Relaxed point defects in AgSnCuZnTe4 (I-4)

Each is one defect in a periodic cell, named by the atoms that it adds and removes. Nearby atoms may have rearranged, and its site needn't be the most stable one. Unless it was free, the lattice is the bulk crystal's, which may come from another functional.

Ag in place of one Te atom (Ag7Cu6Sn6Te23Zn6, charge +1), relaxed in r2SCAN+rVV10:
48
Lattice="3.1148 -9.3445 -6.1539 3.1148 9.3445 -6.1539 9.3445 -3.1148 6.1539" pbc="T T T"
Cu 6.183 -3.084 -9.141
Ag 7.887 1.88 -8.21
Te 7.767 -4.626 -7.806
Te 10.908 -1.635 -7.781
Te 4.611 4.619 -7.773
Te 4.783 -1.54 -7.674
Sn 6.521 0.315 -6.379
Sn 6.24 -6.29 -6.198
Ag 3.18 -3.171 -6.083
Ag 9.317 -3.119 -6.085
Te 4.688 1.493 -4.551
Te 7.857 -7.771 -4.453
Te 7.787 -1.454 -4.548
Te 10.822 1.477 -4.475
Te 7.778 4.662 -4.492
Te 4.695 -4.799 -4.395
Te 10.863 -4.694 -4.435
Te 14.049 -1.634 -4.448
Te 4.605 7.77 -4.402
Cu 2.848 -6.035 -3.268
Cu 3.131 -0.018 -3.154
Zn 6.34 -9.42 -3.137
Cu 9.367 -6.236 -3.054
Zn 6.243 -3.037 -3.116
Cu 9.32 -0.061 -3.064
Zn 6.157 3.081 -3.075
Zn 12.398 3.112 -3.083
Cu 9.305 6.19 -3.085
Zn 12.471 -3.206 -2.95
Te 10.915 -7.736 -1.653
Te 7.753 -4.741 -1.734
Te 10.849 -1.557 -1.651
Te 4.641 -1.493 -1.696
Te 1.595 1.474 -1.736
Te 7.804 1.51 -1.694
Te 10.851 4.716 -1.654
Sn 9.38 -9.354 0.015
Ag 6.28 -6.187 0.048
Sn 9.3 -3.16 0.013
Sn 3.104 -3.082 -0.009
Ag 0.048 -0.021 -0.021
Ag 6.263 -0.023 -0.02
Sn 9.32 3.094 0.027
Ag 12.396 -0.054 0.067
Te 10.922 -4.698 1.676
Te 7.723 -1.602 1.704
Te 10.956 1.603 1.715
Zn 9.351 0 3.067

Ag in place of one Te atom (Ag7Cu6Sn6Te23Zn6, charge -1), relaxed in r2SCAN+rVV10:
48
Lattice="3.1148 -9.3445 -6.1539 3.1148 9.3445 -6.1539 9.3445 -3.1148 6.1539" pbc="T T T"
Cu 6.182 -3.029 -9.195
Ag 7.812 1.952 -8.106
Te 10.854 -1.524 -7.907
Te 7.754 -4.578 -7.831
Te 4.673 4.533 -7.8
Te 4.814 -1.481 -7.689
Sn 6.269 -6.257 -6.198
Ag 3.169 -3.086 -6.168
Ag 9.362 -3.055 -6.162
Sn 6.483 0.403 -6.207
Ag 3.105 3.05 -6.072
Ag 9.382 3.055 -6.063
Sn 6.181 6.216 -6.124
Ag 3.147 9.241 -6.123
Te 7.984 -7.771 -4.63
Te 4.7 -4.678 -4.508
Te 10.877 -4.633 -4.472
Te 14.092 -1.599 -4.464
Te 7.776 -1.542 -4.495
Te 10.849 1.396 -4.472
Te 7.757 4.593 -4.485
Te 4.532 1.443 -4.37
Te 4.713 7.806 -4.37
Cu 2.951 -6.015 -3.348
Zn 6.236 -9.021 -3.072
Cu 9.358 -6.215 -3.125
Zn 6.281 -3.112 -3.057
Cu 9.337 -0.147 -3.061
Zn 6.092 3.049 -3.054
Zn 12.399 3.032 -3.074
Cu 9.251 6.181 -3.074
Zn 12.527 -3.18 -2.981
Cu 3.001 -0.077 -3.006
Te 10.904 -7.701 -1.692
Te 7.756 -4.826 -1.678
Te 4.619 -1.576 -1.681
Te 7.844 1.494 -1.743
Te 10.857 4.692 -1.678
Te 10.901 -1.575 -1.631
Te 1.513 1.503 -1.649
Ag 6.334 -0.112 -0.101
Sn 9.385 -9.399 -0.049
Sn 9.314 -3.19 0.003
Sn 9.307 3.095 0.015
Te 10.905 -4.737 1.704
Te 7.731 -1.638 1.711
Te 10.961 1.614 1.698
Zn 9.341 0.016 3.07

Ag in place of one Te atom (Ag7Cu6Sn6Te23Zn6, charge -3), relaxed in r2SCAN+rVV10:
48
Lattice="3.1148 -9.3445 -6.1539 3.1148 9.3445 -6.1539 9.3445 -3.1148 6.1539" pbc="T T T"
Te 7.766 -1.253 -10.348
Cu 6.216 -2.955 -9.156
Ag 7.25 1.24 -8.722
Te 10.928 -1.611 -8.017
Te 7.822 -4.572 -7.884
Te 4.577 4.722 -7.835
Te 4.685 -1.671 -7.52
Ag 8.929 2.274 -6.863
Sn 6.292 -6.23 -6.216
Ag 9.394 -3.017 -6.18
Sn 6.43 0.28 -6.216
Ag 3.152 3.129 -6.078
Sn 12.434 -0.191 -5.983
Sn 6.129 6.21 -5.884
Te 7.963 4.267 -4.785
Te 10.622 1.639 -4.657
Te 8.029 -7.7 -4.628
Te 4.735 -4.661 -4.489
Te 10.915 -4.567 -4.414
Te 7.817 -1.538 -4.441
Te 4.582 1.48 -4.384
Te 14.398 -1.759 -4.283
Cu 2.897 -5.858 -3.317
Cu 9.211 6.019 -3.296
Cu 9.335 -6.103 -3.071
Cu 9.39 -0.005 -3.1
Zn 6.259 3.074 -3.118
Zn 12.246 3.106 -3.145
Zn 6.316 -3.113 -2.979
Cu 3.058 -0.076 -3.041
Zn 12.646 -3.192 -2.886
Zn 6.577 -8.722 -2.627
Te 10.749 -7.798 -1.664
Te 10.974 -1.477 -1.701
Te 1.55 1.541 -1.714
Te 10.761 4.725 -1.661
Te 4.553 -1.645 -1.644
Te 7.814 1.447 -1.643
Te 7.677 -4.872 -1.548
Sn 9.34 -3.133 -0.101
Ag 0.111 -0.175 -0.127
Ag 6.242 -0.178 -0.069
Ag 12.296 -6.357 0.063
Sn 9.281 3.103 0.059
Te 10.843 -4.676 1.703
Te 7.749 -1.669 1.694
Te 10.964 1.646 1.736
Zn 9.28 0.06 3.082

Ag in place of one Te atom (Ag7Cu6Sn6Te23Zn6, charge -2, atomic moments summing to 0.7 μB), relaxed in r2SCAN+rVV10:
48
Lattice="3.1148 -9.3445 -6.1539 3.1148 9.3445 -6.1539 9.3445 -3.1148 6.1539" pbc="T T T"
Te 7.76 -1.245 -10.346
Cu 6.223 -2.949 -9.149
Ag 7.235 1.202 -8.724
Te 10.946 -1.634 -7.971
Te 7.826 -4.575 -7.886
Te 4.56 4.722 -7.839
Te 4.705 -1.646 -7.516
Ag 8.905 2.28 -6.842
Sn 6.299 -6.233 -6.221
Ag 9.388 -3.03 -6.163
Sn 6.46 0.254 -6.211
Ag 3.115 3.129 -6.095
Sn 12.449 -0.169 -5.967
Sn 6.135 6.22 -5.902
Te 7.976 4.29 -4.793
Te 10.624 1.645 -4.653
Te 7.988 -7.712 -4.571
Te 4.724 -4.702 -4.48
Te 10.921 -4.574 -4.409
Te 7.825 -1.53 -4.443
Te 4.618 1.507 -4.442
Te 14.375 -1.763 -4.296
Cu 2.885 -5.885 -3.295
Cu 9.228 6.02 -3.298
Cu 9.364 -6.127 -3.082
Cu 3.09 -0.047 -3.085
Cu 9.384 0.011 -3.094
Zn 6.274 3.093 -3.131
Zn 12.25 3.115 -3.142
Zn 6.268 -3.095 -3.008
Zn 12.625 -3.181 -2.878
Zn 6.567 -8.82 -2.612
Te 10.771 -7.803 -1.655
Te 4.549 -1.615 -1.653
Te 10.915 -1.51 -1.68
Te 1.579 1.537 -1.732
Te 10.771 4.737 -1.658
Te 7.675 -4.864 -1.619
Te 7.798 1.467 -1.636
Sn 9.306 -3.161 -0.067
Ag 0.126 -0.155 -0.135
Ag 6.226 -0.149 -0.062
Ag 12.321 -6.356 0.075
Sn 9.295 3.107 0.058
Te 10.852 -4.673 1.701
Te 7.739 -1.653 1.689
Te 10.973 1.65 1.743
Zn 9.295 0.055 3.077

Ag in place of one Zn atom (Ag7Cu6Sn6Te24Zn5, charge -1), relaxed in r2SCAN+rVV10:
48
Lattice="3.1148 -9.3445 -6.1539 3.1148 9.3445 -6.1539 9.3445 -3.1148 6.1539" pbc="T T T"
Cu 6.231 -3.093 -9.205
Cu 6.2 3.104 -9.198
Te 7.73 -4.562 -7.776
Te 4.673 -1.612 -7.849
Te 10.928 -1.598 -7.843
Te 7.75 1.589 -7.814
Te 4.692 4.647 -7.807
Ag 3.117 -3.121 -6.155
Sn 6.222 -6.172 -6.15
Ag 9.344 -3.079 -6.137
Sn 6.164 0.003 -6.144
Te 7.817 -7.757 -4.491
Te 10.869 -4.709 -4.502
Te 7.806 -1.516 -4.472
Te 14.064 -1.537 -4.478
Te 4.543 1.5 -4.519
Te 10.843 1.523 -4.471
Te 7.913 4.752 -4.524
Te 4.64 7.763 -4.469
Te 4.591 -4.697 -4.437
Zn 6.224 -9.33 -3.076
Cu 9.349 -6.237 -3.105
Zn 6.216 -3.101 -3.079
Zn 12.465 -3.14 -3.097
Cu 3.07 -0.026 -3.11
Cu 9.365 -0.037 -3.071
Ag 6.239 3.115 -3.083
Zn 12.437 3.1 -3.054
Te 10.885 -7.743 -1.689
Te 7.819 -4.715 -1.716
Te 10.892 -1.554 -1.704
Te 4.644 -1.479 -1.699
Te 1.596 1.513 -1.662
Te 10.87 4.707 -1.664
Te 7.863 1.428 -1.646
Sn 9.341 -9.339 -0.001
Ag 6.254 -6.224 -0.031
Sn 3.162 -3.106 0.008
Sn 9.332 -3.117 -0.006
Ag 0.008 -0.008 -0.006
Ag 6.235 -0.019 0.017
Ag 12.422 -0.004 -0.033
Sn 9.347 3.052 -0.003
Te 10.907 -4.683 1.673
Te 7.785 -1.558 1.705
Te 10.99 1.589 1.701
Cu 6.256 -3.087 3.072
Zn 9.396 0.014 3.097

Ag in place of one Sn atom (Ag7Cu6Sn5Te24Zn6, charge -3), loosely relaxed in r2SCAN+rVV10:
48
Lattice="3.1148 -9.3445 -6.1539 3.1148 9.3445 -6.1539 9.3445 -3.1148 6.1539" pbc="T T T"
Ag 6.201 -0.014 -12.241
Cu 6.132 -3.123 -9.251
Te 10.9 -1.598 -7.875
Te 7.732 -4.574 -7.827
Te 4.736 -1.558 -7.838
Te 7.734 1.58 -7.833
Te 4.724 4.631 -7.841
Sn 6.212 -6.182 -6.158
Ag 3.165 -3.059 -6.221
Ag 6.226 0.012 -6.156
Sn 12.443 -0.021 -6.165
Ag 9.286 3.053 -6.158
Ag 9.285 -3.039 -6.131
Ag 3.217 3.065 -6.136
Te 7.853 -7.77 -4.548
Te 10.82 -4.671 -4.518
Te 4.652 -4.625 -4.475
Te 7.818 -1.477 -4.474
Te 4.643 1.487 -4.459
Te 10.854 1.511 -4.452
Te 7.788 4.648 -4.452
Te 14.044 -1.504 -4.434
Te 4.637 7.745 -4.427
Cu 3.188 -6.218 -3.093
Cu 9.328 -6.227 -3.102
Zn 6.384 -3.084 -3.11
Cu 9.37 -0.081 -3.051
Cu 3.092 0.058 -3.055
Zn 6.076 3.073 -3.083
Cu 9.319 6.198 -3.086
Zn 6.196 -9.226 -3.046
Zn 12.497 -3.227 -3.048
Te 10.872 -7.726 -1.675
Te 4.655 -1.533 -1.729
Te 10.959 -1.536 -1.665
Te 7.823 1.513 -1.746
Te 7.807 -4.773 -1.619
Te 1.521 1.519 -1.628
Te 10.872 4.697 -1.649
Ag 6.263 -0.02 -0.068
Sn 3.133 -3.092 0.01
Sn 9.385 -3.121 -0.026
Sn 9.292 3.08 0.015
Te 10.944 1.529 1.626
Te 10.963 -4.648 1.695
Te 7.741 -1.604 1.671
Zn 9.353 -6.237 3.079
Zn 9.334 0.013 3.077

Ag in place of one Sn atom (Ag7Cu6Sn5Te24Zn6, charge -1), relaxed in r2SCAN+rVV10:
48
Lattice="3.1148 -9.3445 -6.1539 3.1148 9.3445 -6.1539 9.3445 -3.1148 6.1539" pbc="T T T"
Ag 6.218 -0.005 -12.241
Cu 6.139 -3.113 -9.239
Te 10.877 -1.588 -7.875
Te 7.734 -4.575 -7.835
Te 4.696 -1.57 -7.828
Te 7.748 1.573 -7.802
Te 4.714 4.587 -7.82
Sn 6.217 -6.197 -6.166
Ag 3.153 -3.067 -6.183
Ag 6.221 -0.006 -6.171
Ag 9.313 3.073 -6.164
Ag 9.276 -3.019 -6.123
Ag 3.198 3.049 -6.085
Sn 6.222 6.231 -6.132
Te 7.863 -7.763 -4.549
Te 4.639 -4.653 -4.475
Te 10.804 -4.67 -4.528
Te 7.788 -1.445 -4.451
Te 10.865 1.516 -4.477
Te 7.805 4.652 -4.458
Te 14.052 -1.505 -4.438
Te 4.669 1.435 -4.442
Te 4.628 7.753 -4.424
Zn 6.194 -9.213 -3.09
Cu 3.194 -6.23 -3.08
Cu 9.336 -6.22 -3.103
Zn 12.484 -3.21 -3.092
Zn 6.317 -3.082 -3.106
Cu 9.384 -0.067 -3.072
Zn 6.125 3.079 -3.094
Cu 9.313 6.208 -3.077
Cu 3.106 0.049 -3.035
Te 10.884 -7.713 -1.682
Te 7.803 -4.757 -1.658
Te 4.638 -1.54 -1.689
Te 10.96 -1.531 -1.667
Te 7.832 1.5 -1.729
Te 10.897 4.718 -1.667
Te 1.527 1.514 -1.646
Ag 6.262 -0.02 -0.053
Sn 9.343 -9.366 -0.035
Sn 9.368 -3.127 -0.025
Sn 9.321 3.108 -0.02
Te 10.949 1.547 1.643
Te 10.965 -4.647 1.697
Te 7.734 -1.605 1.672
Zn 9.363 -6.252 3.07
Zn 9.327 0.007 3.067

Ag in place of one Sn atom (Ag7Cu6Sn5Te24Zn6, charge -2, atomic moments summing to 0.7 μB), relaxed in r2SCAN+rVV10:
48
Lattice="3.1148 -9.3445 -6.1539 3.1148 9.3445 -6.1539 9.3445 -3.1148 6.1539" pbc="T T T"
Ag 6.207 -0.01 -12.242
Cu 6.137 -3.122 -9.243
Te 10.889 -1.587 -7.876
Te 7.734 -4.579 -7.831
Te 4.715 -1.57 -7.834
Te 7.741 1.578 -7.82
Te 4.72 4.607 -7.828
Sn 6.213 -6.189 -6.158
Ag 3.15 -3.061 -6.204
Ag 6.223 -0.001 -6.172
Sn 12.455 -0.022 -6.177
Ag 9.301 3.064 -6.164
Ag 9.276 -3.019 -6.131
Ag 3.207 3.047 -6.107
Sn 6.228 6.239 -6.131
Te 7.863 -7.767 -4.551
Te 10.813 -4.661 -4.524
Te 4.639 -4.636 -4.483
Te 7.792 -1.456 -4.457
Te 10.863 1.516 -4.471
Te 7.799 4.649 -4.457
Te 14.05 -1.505 -4.433
Te 4.667 1.452 -4.447
Te 4.629 7.754 -4.422
Zn 6.197 -9.214 -3.07
Cu 3.195 -6.221 -3.084
Cu 9.334 -6.219 -3.107
Zn 12.495 -3.216 -3.062
Zn 6.338 -3.089 -3.11
Cu 9.383 -0.076 -3.069
Zn 6.11 3.075 -3.084
Zn 12.473 3.096 -3.075
Cu 9.314 6.203 -3.08
Cu 3.101 0.053 -3.039
Te 10.876 -7.719 -1.683
Te 4.643 -1.541 -1.705
Te 10.956 -1.535 -1.664
Te 7.835 1.505 -1.736
Te 10.885 4.708 -1.661
Te 7.804 -4.761 -1.645
Te 1.526 1.516 -1.636
Ag 6.264 -0.021 -0.065
Sn 9.374 -3.125 -0.023
Sn 9.308 3.099 -0.002
Te 10.948 1.536 1.632
Te 10.961 -4.647 1.699
Te 7.736 -1.602 1.673
Zn 9.331 0.01 3.074

Cu in place of one Te atom (Ag6Cu7Sn6Te23Zn6, charge -1), relaxed in r2SCAN+rVV10:
48
Lattice="3.1148 -9.3445 -6.1539 3.1148 9.3445 -6.1539 9.3445 -3.1148 6.1539" pbc="T T T"
Te 7.883 -1.477 -10.446
Cu 6.244 -3.007 -9.187
Te 7.832 -4.56 -7.85
Te 10.86 -1.522 -7.914
Te 4.63 4.645 -7.796
Te 4.882 -1.445 -7.672
Ag 8.84 2.091 -6.697
Sn 6.332 -6.254 -6.247
Sn 6.612 0.371 -6.165
Ag 9.398 -3.042 -6.116
Sn 6.209 6.265 -6.082
Ag 3.198 9.24 -6.098
Ag 3.157 3.094 -6.034
Te 7.861 4.488 -4.683
Te 7.965 -7.757 -4.584
Te 10.754 1.495 -4.598
Te 4.722 -4.65 -4.541
Te 14.102 -1.571 -4.452
Te 10.884 -4.633 -4.395
Te 7.806 -1.582 -4.398
Te 4.643 1.465 -4.402
Cu 2.939 -5.962 -3.29
Cu 9.219 6.128 -3.172
Cu 9.396 -0.081 -3.071
Zn 6.214 3.109 -3.1
Zn 12.34 3.109 -3.112
Cu 5.339 -6.613 -2.964
Cu 9.283 -6.153 -3.045
Cu 3.093 -0.045 -3.037
Zn 6.353 -3.191 -2.944
Zn 12.54 -3.14 -2.937
Zn 6.245 -8.825 -2.714
Te 10.886 -7.721 -1.69
Te 4.651 -1.578 -1.684
Te 1.563 1.499 -1.664
Te 7.864 1.503 -1.706
Te 10.941 -1.509 -1.61
Te 10.82 4.741 -1.646
Te 7.624 -4.969 -1.47
Ag 12.44 -6.1 -0.095
Ag 6.321 -0.091 -0.07
Sn 9.369 -9.385 -0.016
Sn 9.307 -3.18 -0.046
Sn 9.312 3.108 0.06
Te 10.908 -4.68 1.712
Te 7.751 -1.635 1.713
Te 10.985 1.637 1.738
Zn 9.356 0.01 3.069

Cu in place of one Te atom (Ag6Cu7Sn6Te23Zn6, charge -3), relaxed in r2SCAN+rVV10:
48
Lattice="3.1148 -9.3445 -6.1539 3.1148 9.3445 -6.1539 9.3445 -3.1148 6.1539" pbc="T T T"
Te 7.671 -1.13 -10.226
Cu 6.169 -2.94 -9.116
Cu 7.258 1.079 -8.667
Te 10.954 -1.538 -7.978
Te 7.834 -4.54 -7.901
Te 4.675 4.726 -7.805
Te 4.606 -1.705 -7.483
Ag 8.774 2.344 -6.974
Sn 6.395 0.267 -6.324
Sn 6.324 -6.187 -6.198
Ag 9.406 -2.987 -6.19
Ag 3.166 3.147 -6.1
Sn 12.513 -0.196 -5.92
Sn 6.123 6.298 -5.811
Te 7.967 4.332 -4.79
Te 10.651 1.663 -4.738
Te 8.034 -7.684 -4.601
Te 4.756 -4.654 -4.45
Te 7.81 -1.479 -4.49
Te 10.924 -4.537 -4.421
Te 4.62 1.49 -4.43
Te 14.54 -1.772 -4.125
Cu 9.233 6.065 -3.257
Cu 9.412 0.038 -3.161
Cu 9.363 -6.088 -3.058
Zn 12.283 3.049 -3.145
Zn 6.27 3.103 -3.15
Cu 3.185 -5.981 -3.025
Zn 6.336 -3.06 -3.001
Cu 3.122 -0.053 -3.039
Zn 12.652 -3.177 -2.871
Zn 6.504 -8.688 -2.647
Te 10.965 -1.449 -1.717
Te 7.839 1.49 -1.673
Te 1.605 1.565 -1.706
Te 10.81 4.722 -1.666
Te 10.769 -7.8 -1.638
Te 7.707 -4.815 -1.559
Te 4.577 -1.625 -1.612
Sn 9.368 -3.11 -0.077
Ag 0.117 -0.11 -0.128
Ag 6.279 -0.127 -0.075
Ag 12.263 -6.388 0.148
Sn 9.293 3.134 0.056
Te 10.855 -4.648 1.748
Te 7.769 -1.634 1.698
Te 10.974 1.661 1.724
Zn 9.314 0.075 3.102

Cu in place of one Te atom (Ag6Cu7Sn6Te23Zn6, charge -2, atomic moments summing to 0.7 μB), relaxed in r2SCAN+rVV10:
48
Lattice="3.1148 -9.3445 -6.1539 3.1148 9.3445 -6.1539 9.3445 -3.1148 6.1539" pbc="T T T"
Te 7.668 -1.14 -10.25
Cu 6.195 -2.95 -9.11
Cu 7.226 1.048 -8.682
Te 7.844 -4.549 -7.884
Te 10.977 -1.557 -7.94
Te 4.646 4.741 -7.818
Te 4.659 -1.682 -7.48
Ag 8.738 2.326 -6.949
Sn 6.437 0.261 -6.299
Sn 6.329 -6.197 -6.191
Ag 9.411 -2.999 -6.175
Ag 3.14 3.158 -6.122
Sn 12.526 -0.162 -5.907
Sn 6.145 6.302 -5.852
Te 7.979 4.345 -4.797
Te 10.64 1.673 -4.729
Te 7.987 -7.702 -4.535
Te 7.827 -1.472 -4.488
Te 4.645 1.521 -4.476
Te 4.736 -4.7 -4.428
Te 10.927 -4.555 -4.412
Te 14.505 -1.783 -4.143
Cu 9.251 6.07 -3.271
Zn 6.28 3.119 -3.151
Zn 12.285 3.081 -3.166
Cu 9.374 -6.105 -3.06
Cu 3.142 -0.026 -3.076
Cu 9.408 0.053 -3.141
Cu 3.149 -6.015 -3.002
Zn 6.298 -3.047 -3.027
Zn 12.636 -3.187 -2.862
Zn 6.474 -8.799 -2.624
Te 10.927 -1.482 -1.701
Te 7.824 1.504 -1.66
Te 1.63 1.561 -1.717
Te 10.815 4.736 -1.671
Te 10.792 -7.789 -1.635
Te 7.69 -4.814 -1.611
Te 4.588 -1.583 -1.627
Sn 9.329 -3.124 -0.058
Ag 0.12 -0.092 -0.142
Ag 6.263 -0.093 -0.055
Ag 12.305 -6.377 0.146
Sn 9.31 3.137 0.053
Te 10.868 -4.635 1.724
Te 7.763 -1.613 1.699
Te 10.989 1.665 1.73
Zn 9.333 0.075 3.105

Cu in place of one Sn atom (Ag6Cu7Sn5Te24Zn6, charge -3), relaxed in r2SCAN+rVV10:
48
Lattice="3.1148 -9.3445 -6.1539 3.1148 9.3445 -6.1539 9.3445 -3.1148 6.1539" pbc="T T T"
Ag 6.225 -0.004 -12.266
Cu 6.147 -3.081 -9.169
Cu 6.309 3.073 -9.18
Zn 9.255 0.125 -9.141
Te 10.898 -1.594 -7.863
Te 7.761 -4.616 -7.836
Te 4.716 4.627 -7.83
Te 4.833 -1.48 -7.697
Te 7.636 1.486 -7.695
Sn 6.212 -6.189 -6.154
Ag 3.198 -3.067 -6.217
Sn 12.46 -0.028 -6.155
Ag 9.282 3.059 -6.198
Ag 9.288 -3.055 -6.1
Cu 6.226 0.002 -6.148
Ag 3.174 3.06 -6.115
Te 7.72 -1.406 -4.61
Te 4.731 1.406 -4.613
Te 7.821 -7.775 -4.507
Te 10.867 -4.659 -4.471
Te 10.854 1.52 -4.47
Te 7.793 4.65 -4.46
Te 4.637 -4.669 -4.446
Te 14.064 -1.521 -4.423
Te 4.63 7.752 -4.418
Zn 6.364 -3.04 -3.173
Zn 6.064 3.027 -3.154
Cu 9.33 -6.22 -3.099
Cu 9.317 -0.094 -3.132
Cu 3.144 0.074 -3.136
Cu 9.316 6.205 -3.085
Zn 12.55 -3.222 -2.964
Te 7.806 1.497 -1.763
Te 10.885 -7.721 -1.671
Te 7.785 -4.735 -1.663
Te 4.647 -1.521 -1.739
Te 10.917 -1.518 -1.693
Te 1.566 1.509 -1.669
Te 10.874 4.699 -1.655
Ag 6.239 -0.007 -0.053
Sn 3.131 -3.083 0.011
Sn 9.371 -3.119 -0.034
Sn 9.287 3.076 0.005
Te 10.962 -4.648 1.675
Te 7.741 -1.595 1.671
Te 10.958 1.578 1.668
Zn 9.357 -6.237 3.076
Zn 9.346 0.015 3.075

Cu in place of one Sn atom (Ag6Cu7Sn5Te24Zn6, charge -2, atomic moments summing to 0.8 μB), relaxed in r2SCAN+rVV10:
48
Lattice="3.1148 -9.3445 -6.1539 3.1148 9.3445 -6.1539 9.3445 -3.1148 6.1539" pbc="T T T"
Ag 6.23 -0.001 -12.264
Cu 6.15 -3.083 -9.169
Zn 9.265 0.125 -9.17
Cu 6.311 3.079 -9.184
Te 10.891 -1.588 -7.86
Te 7.759 -4.616 -7.837
Te 4.713 4.61 -7.823
Te 4.81 -1.486 -7.703
Te 7.653 1.492 -7.702
Sn 6.21 -6.206 -6.155
Ag 3.187 -3.069 -6.205
Cu 6.228 0.006 -6.17
Sn 12.466 -0.025 -6.162
Ag 9.289 3.066 -6.196
Ag 9.286 -3.041 -6.106
Ag 3.171 3.052 -6.102
Te 7.702 -1.381 -4.587
Te 4.747 1.381 -4.59
Te 7.829 -7.774 -4.509
Te 4.634 -4.674 -4.453
Te 10.846 -4.66 -4.478
Te 10.859 1.525 -4.481
Te 7.802 4.657 -4.466
Te 14.067 -1.515 -4.43
Te 4.625 7.756 -4.418
Zn 6.337 -3.046 -3.16
Cu 9.329 -6.222 -3.095
Cu 9.33 -0.084 -3.133
Cu 3.147 0.063 -3.121
Zn 6.104 3.036 -3.145
Cu 9.312 6.206 -3.078
Zn 12.546 -3.218 -3.005
Te 10.886 -7.72 -1.672
Te 7.782 -4.73 -1.676
Te 4.642 -1.528 -1.719
Te 10.92 -1.525 -1.694
Te 1.567 1.503 -1.677
Te 7.818 1.492 -1.745
Te 10.884 4.708 -1.659
Sn 3.117 -3.09 0.018
Sn 9.354 -3.122 -0.028
Ag 6.239 -0.009 -0.047
Sn 9.304 3.093 -0.005
Te 10.958 -4.65 1.675
Te 7.733 -1.595 1.675
Te 10.962 1.575 1.673
Zn 9.357 -6.243 3.074
Zn 9.341 0.01 3.075

Zn in place of one Te atom (Ag6Cu6Sn6Te23Zn7, charge -2), relaxed in r2SCAN+rVV10:
48
Lattice="3.1148 -9.3445 -6.1539 3.1148 9.3445 -6.1539 9.3445 -3.1148 6.1539" pbc="T T T"
Te 7.826 -1.424 -10.43
Te 5.29 1.282 -10.174
Cu 6.203 -3.017 -9.183
Zn 7.298 1.39 -8.414
Te 10.879 -1.575 -8.023
Te 7.811 -4.594 -7.875
Te 4.553 4.722 -7.804
Te 4.646 -1.787 -7.532
Ag 9.118 2.357 -6.887
Sn 6.281 -6.239 -6.212
Ag 9.384 -3.015 -6.198
Sn 6.238 0.211 -6.241
Ag 3.205 9.174 -6.224
Ag 3.106 3.076 -6.104
Sn 12.548 -0.327 -5.991
Sn 6.163 6.221 -5.997
Te 7.896 4.336 -4.803
Te 10.721 1.558 -4.69
Te 7.981 -7.697 -4.582
Te 4.759 -4.653 -4.466
Te 7.79 -1.471 -4.522
Te 10.936 -4.539 -4.446
Te 4.537 1.471 -4.374
Cu 9.159 6.065 -3.294
Cu 2.973 -5.83 -3.215
Zn 12.215 3.123 -3.163
Cu 9.358 -6.084 -3.109
Cu 9.382 -0.004 -3.138
Zn 6.236 3.075 -3.126
Zn 6.303 -3.02 -3.033
Cu 2.988 -0.051 -3.012
Zn 12.665 -3.221 -2.864
Zn 6.431 -8.822 -2.735
Te 10.71 -7.806 -1.685
Te 4.555 -1.573 -1.65
Te 10.926 -1.525 -1.722
Te 7.82 1.469 -1.684
Te 1.496 1.559 -1.681
Te 10.747 4.767 -1.675
Te 7.716 -4.764 -1.64
Sn 9.335 -3.129 -0.053
Ag 6.247 -0.104 -0.059
Sn 9.279 3.118 0.034
Ag 12.248 -6.436 0.1
Te 10.85 -4.688 1.707
Te 7.73 -1.648 1.684
Te 10.948 1.625 1.697
Zn 9.264 0.088 3.076

Zn in place of one Te atom (Ag6Cu6Sn6Te23Zn7, charge -4), relaxed in r2SCAN+rVV10:
48
Lattice="3.1148 -9.3445 -6.1539 3.1148 9.3445 -6.1539 9.3445 -3.1148 6.1539" pbc="T T T"
Te 7.886 -1.303 -10.366
Te 5.237 1.28 -10.106
Cu 6.279 -2.962 -9.166
Zn 7.316 1.424 -8.489
Te 10.914 -1.491 -8.053
Te 4.246 4.737 -7.834
Te 4.667 -1.847 -7.472
Ag 9.114 2.336 -6.921
Sn 6.229 -6.105 -6.29
Ag 9.424 -2.988 -6.258
Sn 6.301 0.193 -6.277
Ag 3.192 9.197 -6.159
Sn 12.62 -0.309 -6.042
Ag 3.058 3.041 -5.984
Sn 6.038 6.145 -5.977
Ag 3.027 -3.477 -5.915
Te 10.71 1.519 -4.756
Te 7.992 4.326 -4.845
Te 7.964 -7.621 -4.615
Te 10.956 -4.522 -4.475
Te 7.784 -1.542 -4.524
Te 4.593 1.434 -4.379
Te 4.711 -4.795 -4.179
Cu 9.166 6.1 -3.32
Cu 9.401 -0.052 -3.174
Zn 6.35 3.071 -3.22
Zn 12.115 3.176 -3.241
Cu 9.364 -6.049 -3.127
Cu 2.724 -5.801 -3.107
Cu 3 -0.108 -3.065
Zn 6.241 -3.006 -2.97
Zn 6.431 -8.779 -2.801
Zn 12.682 -3.293 -2.824
Te 4.869 4.771 -1.865
Te 10.765 -7.735 -1.685
Te 10.982 -1.523 -1.735
Te 7.849 1.432 -1.711
Te 1.468 1.474 -1.73
Te 10.721 4.816 -1.661
Te 7.732 -4.744 -1.615
Te 4.519 -1.577 -1.591
Sn 9.361 -3.106 -0.062
Ag 6.212 -0.059 -0.054
Sn 9.303 3.09 0.025
Te 10.846 -4.738 1.663
Te 7.716 -1.618 1.655
Te 10.959 1.652 1.775
Zn 9.259 0.043 3.114
